Relaxed structures from a DFT study of the asymmetric 48.6° grain boundary (2 -5 0)/(-14 -1 8) (Σ87) in fluorite CoSi2

They can include metastable forms and reference structures, such as a clean host or a free molecule. Learned potentials proposed many of the starting structures, and made any amorphous part.

A form of the boundary (195 Co and 390 Si atoms), relaxed in r2SCAN:
585
Lattice="15.9466 0 0.0013 7.9733 14.3125 0.0126 -0.7274 0.3552 32.5288" pbc="T T T"
Co 0 0 0
Co 10.648 0.028 0.113
Si 3.979 4.239 0.245
Si 14.598 4.17 0.203
Si 17.252 4.197 0.181
Si 6.653 4.232 0.283
Si 9.313 4.221 0.281
Si 11.958 4.201 0.279
Co 5.336 8.379 0.504
Co 10.629 8.382 0.512
Co 15.927 8.377 0.488
Si 17.31 12.515 0.689
Si 9.315 12.586 0.744
Si 11.961 12.575 0.713
Si 14.595 12.555 0.661
Si 19.958 12.598 0.831
Si 22.597 12.613 0.849
Co 2.618 2.45 0.892
Co 13.273 2.454 1.02
Co 8.001 2.505 1.053
Si 11.937 6.629 1.227
Si 3.978 6.676 1.231
Si 14.603 6.654 1.215
Si 17.271 6.668 1.23
Si 6.683 6.685 1.257
Si 9.298 6.655 1.29
Co 18.618 10.811 1.441
Co 13.291 10.837 1.463
Co 7.98 10.869 1.55
Si 3.953 0.717 1.593
Si 6.683 0.702 1.57
Si 1.322 0.733 1.72
Si 14.62 0.736 1.749
Si 9.337 0.792 1.818
Si 11.939 0.767 1.863
Co 15.919 4.919 1.921
Co 10.623 4.902 2.049
Co 5.343 5 2.03
Si 9.294 9.111 2.242
Si 11.973 9.108 2.203
Si 14.615 9.105 2.227
Si 17.27 9.114 2.205
Si 19.955 9.113 2.238
Si 6.658 9.111 2.271
Co 15.983 13.287 2.335
Si 3.99 3.235 2.539
Co 10.653 13.315 2.496
Si 17.236 3.191 2.621
Co 21.251 13.37 2.611
Si 14.618 3.192 2.723
Si 6.671 3.277 2.73
Si 9.284 3.206 2.843
Si 11.968 3.183 2.792
Co 13.252 7.353 2.94
Co 18.615 7.412 2.995
Co 7.963 7.368 3.06
Si 14.677 11.552 3.13
Co 5.334 1.496 3.218
Si 19.946 11.544 3.19
Si 12.036 11.622 3.2
Si 17.295 11.555 3.157
Si 6.652 11.609 3.29
Si 9.28 11.642 3.254
Co 15.929 1.46 3.513
Si 17.221 5.695 3.634
Co 10.626 1.498 3.706
Si 14.593 5.622 3.663
Si 4.043 5.747 3.743
Si 9.295 5.619 3.783
Si 11.968 5.608 3.777
Si 6.602 5.701 3.854
Co 10.672 9.895 3.927
Si 14.546 14.064 3.852
Co 15.967 9.846 3.992
Co 21.263 9.831 3.99
Si 17.26 13.974 4.115
Si 12.037 14.084 4.114
Co 2.673 4.017 4.24
Si 9.39 14.137 4.187
Si 22.526 14.123 4.333
Si 19.95 14.088 4.375
Co 13.336 3.875 4.519
Co 7.912 3.903 4.622
Si 14.604 8.086 4.614
Si 11.924 8.077 4.652
Si 17.297 8.127 4.694
Si 9.337 8.172 4.688
Si 3.986 2.278 4.792
Si 19.933 8.109 4.784
Si 6.653 8.11 4.855
Co 18.633 12.27 4.894
Si 1.426 2.269 5.038
Co 13.52 12.396 4.986
Si 6.51 2.103 5.093
Co 7.925 12.473 5.085
Si 9.051 1.93 5.287
Si 14.717 2.198 5.312
Si 11.994 2.204 5.409
Co 15.882 6.357 5.398
Si 12.093 10.6 5.525
Co 10.655 6.307 5.579
Si 9.32 10.696 5.592
Co 7.649 0.086 5.71
Co 5.199 6.363 5.743
Si 17.325 10.53 5.716
Si 6.617 10.62 5.689
Si 14.693 10.556 5.728
Si 19.909 10.503 5.757
Co 2.96 0.703 5.918
Si 3.919 4.539 6.102
Si 17.427 4.797 6.067
Si 6.5 4.502 6.18
Si 14.734 4.548 6.217
Si 12.042 4.553 6.304
Si 9.139 4.804 6.351
Co 13.281 8.686 6.395
Co 8.065 9.041 6.443
Si 17.126 12.935 6.418
Co 13.245 0.589 6.468
Si 12.057 13.129 6.518
Si 9.457 13.325 6.476
Co 18.61 8.789 6.582
Si 19.882 12.917 6.661
Co 4.877 2.511 6.826
Si 22.444 12.981 6.829
Co 16.36 2.983 6.994
Si 9.216 7.22 6.982
Si 17.078 7.194 7.01
Si 14.522 6.904 7.125
Co 10.715 11.474 7.144
Si 14.486 12.891 7.064
Si 6.909 1.185 7.403
Si 2.629 2.666 7.443
Si 11.998 6.895 7.363
Si 15.433 1.012 7.471
Si 9.483 2.754 7.488
Co 21.219 11.209 7.479
Co 18.964 6.112 7.56
Co 16.089 11.311 7.66
Co 11.74 2.674 7.81
Si 11.867 9.708 7.796
Si 5.085 7.014 7.899
Co 1.625 0.735 8.023
Si 6.469 9.247 7.951
Si 14.537 9.403 7.973
Co 5.401 4.773 8.089
Co 13.442 5.066 8.132
Si 16.966 9.359 8.089
Si 9.012 10.501 8.222
Si 4.004 0.69 8.334
Si 11.938 0.474 8.461
Si 18.209 12.67 8.484
Si 13.738 2.341 8.7
Si 15.526 4.21 8.718
Si 10.3 13.008 8.707
Si 7.579 4.404 8.822
Co 8.63 8.403 8.782
Co 18.738 10.473 8.754
Co 12.589 12.745 8.786
Si 5.743 2.641 8.896
Co 14.141 0.107 8.954
Co 7.983 2.148 9.115
Co 17.748 4.118 9.12
Si 19.235 8.18 9.127
Si 9.351 6.259 9.197
Si 17.338 6.309 9.188
Si 10.869 8.292 9.343
Si 6.637 12.191 9.381
Si 20.838 10.291 9.515
Si 14.833 12.297 9.455
Co 11.564 6.173 9.556
Si 13.045 10.595 9.618
Si 10.285 1.972 9.714
Co 5.587 8.155 9.739
Si 8.338 14.197 9.725
Si 16.465 14.374 9.79
Si 2.254 1.948 9.904
Si 11.907 3.923 9.863
Si 3.976 4.029 9.914
Co 15.311 10.024 9.88
Co 8.855 11.937 10.046
Si 5.829 5.864 10.131
Si 13.746 5.952 10.214
Co 18.631 14.032 10.169
Co 14.181 3.697 10.415
Si 15.648 7.851 10.431
Co 4.457 1.739 10.451
Si 7.61 7.744 10.609
Si 9.329 9.765 10.636
Si 17.487 9.827 10.598
Si 11.131 11.84 10.722
Si 19.123 11.796 10.695
Co 8.015 5.51 10.779
Si 12.909 13.831 10.826
Si 20.87 13.755 10.792
Si 14.608 1.419 10.925
Co 17.877 7.574 10.916
Si 6.681 1.447 11.012
Si 16.427 3.411 11.05
Si 8.455 3.318 11.144
Co 11.62 9.628 11.089
Si 18.219 5.309 11.293
Si 10.289 5.371 11.348
Co 21.358 11.562 11.276
Co 15.142 13.526 11.357
Co 0.874 1.182 11.528
Si 4.148 7.396 11.49
Si 12.03 7.372 11.492
Co 10.678 3.137 11.642
Si 5.867 9.338 11.733
Si 13.858 9.352 11.67
Co 4.468 5.152 11.845
Si 15.622 11.304 11.833
Si 7.6 11.27 11.885
Co 14.272 7.123 12.029
Si 9.338 13.27 11.985
Si 17.364 13.292 12.004
Si 3.123 0.941 12.147
Si 11.135 0.927 12.105
Si 12.896 2.93 12.219
Si 4.919 2.937 12.34
Si 14.662 4.867 12.407
Co 8.067 9.054 12.368
Co 17.833 11.082 12.428
Si 6.676 4.86 12.507
Co 11.578 13.045 12.551
Co 13.347 0.701 12.666
Si 8.5 6.793 12.703
Si 16.493 6.867 12.659
Si 18.262 8.832 12.827
Co 7.138 2.642 12.888
Si 10.301 8.846 12.869
Co 16.877 4.607 12.958
Si 12.039 10.826 13.028
Si 20.034 10.819 13.011
Si 13.807 12.796 13.119
Co 10.719 6.615 13.221
Si 21.79 12.803 13.155
Si 7.602 0.427 13.298
Si 15.551 0.438 13.303
Si 1.374 2.402 13.435
Si 9.373 2.418 13.435
Co 4.515 8.596 13.404
Co 14.267 10.575 13.543
Si 3.153 4.392 13.611
Si 11.14 4.367 13.582
Co 8.06 12.542 13.726
Si 4.94 6.358 13.78
Si 12.937 6.364 13.777
Co 9.826 0.208 13.868
Co 3.584 2.174 14.032
Si 6.709 8.322 14.044
Si 14.706 8.346 13.953
Co 13.359 4.123 14.137
Si 16.484 10.329 14.141
Si 8.508 10.333 14.201
Si 10.274 12.295 14.311
Si 18.26 12.309 14.319
Co 7.147 6.095 14.395
Si 20.014 14.265 14.43
Co 16.915 8.098 14.535
Si 12.032 14.263 14.453
Si 5.806 1.905 14.61
Si 13.798 1.914 14.581
Si 15.573 3.884 14.729
Si 7.602 3.88 14.78
Co 10.728 10.079 14.753
Si 17.348 5.855 14.886
Co 20.475 12.054 14.884
Si 9.381 5.863 14.96
Co 14.253 14.006 15.029
Si 11.157 7.843 15.126
Si 19.131 7.843 15.131
Co 16.01 1.67 15.174
Co 9.821 3.645 15.33
Si 12.947 9.823 15.292
Si 20.912 9.83 15.307
Co 3.609 5.614 15.503
Si 6.738 11.794 15.465
Si 14.705 11.793 15.455
Si 8.497 13.769 15.619
Si 16.472 13.773 15.599
Co 13.38 7.592 15.672
Si 2.275 1.415 15.76
Si 10.268 1.429 15.765
Si 4.053 3.395 15.923
Si 12.037 3.387 15.885
Co 7.172 9.577 15.919
Si 13.801 5.36 16.045
Co 16.927 11.563 16.032
Si 5.817 5.358 16.113
Co 10.71 13.522 16.202
Co 12.485 1.173 16.326
Si 7.604 7.346 16.276
Si 15.592 7.348 16.253
Si 17.378 9.337 16.416
Co 6.269 3.132 16.497
Si 9.394 9.335 16.484
Co 16.023 5.118 16.609
Si 11.159 11.308 16.643
Si 19.142 11.3 16.605
Si 12.928 13.265 16.764
Si 20.92 13.28 16.769
Si 6.723 0.922 16.929
Si 14.699 0.925 16.91
Co 9.815 7.103 16.856
Co 19.586 9.08 17.026
Si 8.49 2.901 17.073
Si 16.457 2.901 17.063
Si 2.283 4.865 17.222
Si 10.249 4.872 17.236
Co 13.374 11.05 17.199
Si 4.064 6.852 17.398
Si 12.038 6.851 17.402
Co 7.185 13.025 17.354
Co 8.942 0.689 17.5
Co 2.72 2.641 17.644
Si 5.847 8.84 17.642
Si 13.814 8.832 17.568
Si 15.593 10.815 17.749
Co 12.467 4.616 17.775
Si 7.623 10.811 17.799
Si 9.397 12.781 17.948
Si 17.389 12.79 17.918
Co 6.28 6.597 17.994
Si 3.181 0.43 18.099
Si 11.164 0.432 18.075
Co 16.048 8.6 18.134
Si 4.935 2.386 18.209
Si 12.921 2.4 18.217
Si 14.688 4.362 18.327
Si 6.711 4.366 18.388
Co 9.837 10.571 18.391
Si 16.486 6.373 18.485
Co 19.611 12.521 18.497
Si 8.49 6.349 18.575
Si 18.255 8.337 18.748
Co 13.369 14.486 18.661
Co 15.135 2.153 18.803
Si 10.258 8.331 18.752
Si 12.055 10.328 18.947
Si 20.042 10.303 18.918
Co 8.929 4.12 18.985
Co 18.681 6.099 19.125
Si 13.822 12.277 19.094
Si 21.821 12.293 19.093
Si 7.645 14.257 19.226
Si 15.593 14.268 19.23
Co 12.476 8.08 19.307
Si 1.405 1.892 19.373
Si 9.389 1.899 19.41
Si 3.161 3.876 19.517
Si 11.156 3.868 19.501
Co 6.318 10.087 19.57
Co 16.057 12.053 19.64
Si 12.894 5.849 19.66
Si 4.933 5.862 19.701
Si 14.695 7.902 19.825
Si 6.702 7.828 19.87
Co 9.849 13.994 19.862
Co 11.617 1.649 19.977
Si 16.519 9.835 20.021
Co 5.362 3.613 20.1
Si 8.533 9.828 20.122
Co 15.128 5.641 20.161
Si 18.276 11.758 20.188
Si 10.299 11.765 20.31
Si 12.06 13.768 20.424
Si 20.072 13.754 20.382
Si 5.831 1.403 20.524
Si 13.857 1.425 20.544
Co 8.923 7.572 20.499
Si 15.595 3.424 20.643
Si 7.573 3.391 20.696
Co 18.727 9.543 20.683
Si 17.328 5.357 20.796
Si 9.338 5.343 20.858
Co 12.517 11.558 20.886
Si 11.165 7.323 21.036
Si 19.048 7.298 21.039
Co 22.321 13.513 21.001
Co 8.054 1.169 21.171
Si 12.907 9.324 21.18
Si 4.977 9.386 21.236
Co 1.838 3.133 21.252
Co 11.575 5.067 21.44
Si 14.741 11.377 21.385
Si 6.769 11.284 21.479
Si 16.514 13.247 21.516
Co 5.318 7.121 21.612
Si 8.587 13.276 21.604
Si 2.325 0.939 21.737
Si 10.287 0.864 21.703
Co 15.18 9.185 21.749
Si 4.073 2.898 21.834
Si 12.065 2.855 21.806
Si 5.708 4.868 21.931
Si 13.866 4.93 21.893
Si 15.585 6.951 21.919
Si 7.547 6.843 22.097
Co 9.014 10.998 22.113
Co 18.738 12.956 22.077
Si 9.449 8.743 22.315
Co 4.564 0.663 22.359
Si 17.366 8.831 22.397
Co 14.34 2.758 22.483
Co 7.885 4.671 22.648
Si 19.219 10.666 22.615
Si 20.941 12.747 22.625
Si 6.73 0.321 22.739
Si 11.288 10.772 22.666
Si 14.857 0.498 22.804
Co 17.608 6.54 22.79
Si 12.91 12.723 22.814
Si 10.15 4.1 22.91
Si 2.357 4.404 23.014
Co 11.632 8.522 22.973
Si 8.362 2.398 23.073
Si 16.558 2.503 23.147
Si 12.327 6.403 23.185
Si 5.857 8.385 23.34
Si 13.844 8.436 23.332
Si 3.96 6.515 23.401
Co 5.447 10.577 23.408
Co 15.212 12.547 23.413
Co 1.081 0.275 23.562
Si 17.453 12.054 23.633
Co 10.607 1.95 23.743
Co 14.565 6.291 23.746
Si 15.616 10.291 23.707
Si 12.895 1.687 23.822
Co 4.457 4.221 23.775
Si 7.67 10.485 23.811
Si 9.457 12.354 23.829
Si 4.986 2.025 24.044
Si 11.257 14.221 24.068
Si 19.191 14.005 24.195
Si 14.183 4.194 24.307
Si 6.229 5.336 24.439
Co 9.754 9.629 24.397
Co 17.794 9.922 24.44
Co 21.571 13.96 24.506
Si 8.658 5.292 24.555
Si 16.726 5.448 24.577
Si 18.11 7.68 24.629
Si 11.328 4.987 24.733
Co 11.455 12.021 24.718
Co 7.106 3.384 24.869
Co 1.976 3.486 25.049
Co 4.232 8.583 24.968
Si 13.713 11.941 25.041
Si 20.566 12.029 25.085
Si 16.286 13.51 25.126
Si 7.762 13.683 25.057
Si 11.197 7.8 25.166
Co 12.48 3.221 25.385
Si 8.673 7.791 25.404
Si 8.71 1.804 25.465
Si 6.117 7.501 25.518
Si 13.979 7.474 25.547
Co 6.836 11.712 25.534
Si 0.751 1.714 25.699
Co 18.319 12.184 25.702
Si 3.313 1.778 25.868
Co 4.585 5.905 25.947
Si 11.138 1.565 26.011
Si 13.738 1.37 26.052
Si 6.07 1.76 26.111
Co 15.131 5.654 26.085
Co 9.914 6.009 26.134
Co 9.951 14.106 26.06
Si 14.056 9.89 26.178
Si 11.154 10.142 26.225
Si 8.461 10.147 26.311
Si 16.696 10.193 26.349
Si 19.276 10.156 26.427
Si 5.768 9.898 26.462
Co 20.235 13.991 26.61
Co 7.573 0.296 26.806
Si 8.502 4.138 26.801
Si 16.579 4.075 26.84
Si 3.286 4.192 26.771
Si 5.87 4.164 26.813
Co 17.996 8.331 26.786
Si 13.876 3.999 26.937
Co 12.54 8.388 26.949
Si 11.102 4.095 27.003
Co 7.313 8.338 27.131
Si 11.201 12.49 27.119
Si 8.478 12.497 27.217
Si 14.145 12.765 27.241
Co 15.27 2.222 27.444
Si 16.685 12.592 27.436
Co 9.675 2.299 27.542
Si 21.769 12.426 27.49
Co 4.562 2.425 27.635
Si 3.263 6.586 27.744
Si 16.543 6.585 27.674
Si 19.209 12.417 27.737
Si 13.859 6.523 27.841
Si 5.899 6.567 27.835
Si 8.591 6.609 27.915
Si 11.271 6.618 27.877
Co 15.283 10.792 27.906
Co 9.86 10.82 28.01
Si 0.669 0.571 28.196
Si 3.245 0.607 28.153
Si 13.805 0.558 28.341
Co 20.522 10.678 28.288
Si 11.158 0.611 28.414
Si 5.936 0.721 28.413
Co 7.228 4.849 28.537
Co 1.933 4.864 28.538
Co 12.523 4.8 28.602
Si 8.649 0.631 28.676
Si 16.594 8.994 28.675
Si 13.9 9.076 28.745
Si 19.152 8.948 28.785
Si 11.227 9.086 28.751
Co 12.569 13.196 28.823
Si 5.974 9 28.895
Si 8.602 9.072 28.866
Co 7.267 13.235 29.016
Si 16.543 3.086 29.238
Si 11.159 3.073 29.329
Si 13.915 3.053 29.275
Si 3.25 3.151 29.339
Co 17.862 13.199 29.31
Si 5.9 3.139 29.371
Si 8.519 3.143 29.399
Co 4.58 7.282 29.533
Co 15.232 7.327 29.468
Co 9.943 7.342 29.588
Si 11.227 11.512 29.736
Si 13.911 11.489 29.685
Si 16.524 11.418 29.799
Si 8.577 11.502 29.806
Co 1.944 1.325 29.917
Si 5.959 11.504 29.908
Co 12.542 1.38 30.033
Si 19.206 11.46 29.989
Co 7.213 1.407 30.194
Si 3.24 5.582 30.291
Si 5.926 5.581 30.324
Si 8.58 5.59 30.302
Si 11.222 5.587 30.325
Si 13.901 5.584 30.286
Si 16.537 5.584 30.258
Co 17.852 9.695 30.499
Co 12.572 9.793 30.479
Co 7.277 9.775 30.608
Si 11.256 13.928 30.665
Si 13.858 13.903 30.71
Si 8.575 13.959 30.78
Si 21.873 13.962 30.808
Si 19.242 13.978 30.935
Co 15.216 3.826 30.979
Si 16.512 13.993 30.959
Co 4.577 3.884 31.088
Co 9.904 3.858 31.065
Si 13.897 8.04 31.238
Si 5.924 8.027 31.298
Si 8.592 8.041 31.314
Si 16.512 8.01 31.271
Si 19.218 8.019 31.297
Si 11.259 8.066 31.302
Co 9.923 12.241 31.509
Co 15.194 12.19 31.475
Co 20.578 12.245 31.637
Si 0.598 2.082 31.679
Si 3.237 2.097 31.698
Si 11.234 2.12 31.815
Si 13.88 2.109 31.784
Si 5.885 2.18 31.84
Si 8.6 2.14 31.868
Co 7.268 6.317 32.041
Co 12.566 6.312 32.017
Co 17.859 6.315 32.025
Si 11.237 10.494 32.25
Si 13.882 10.474 32.248
Si 16.542 10.463 32.245
Si 5.943 10.498 32.348
Si 8.597 10.525 32.325
Si 19.216 10.456 32.284
Co 4.574 0.354 32.403
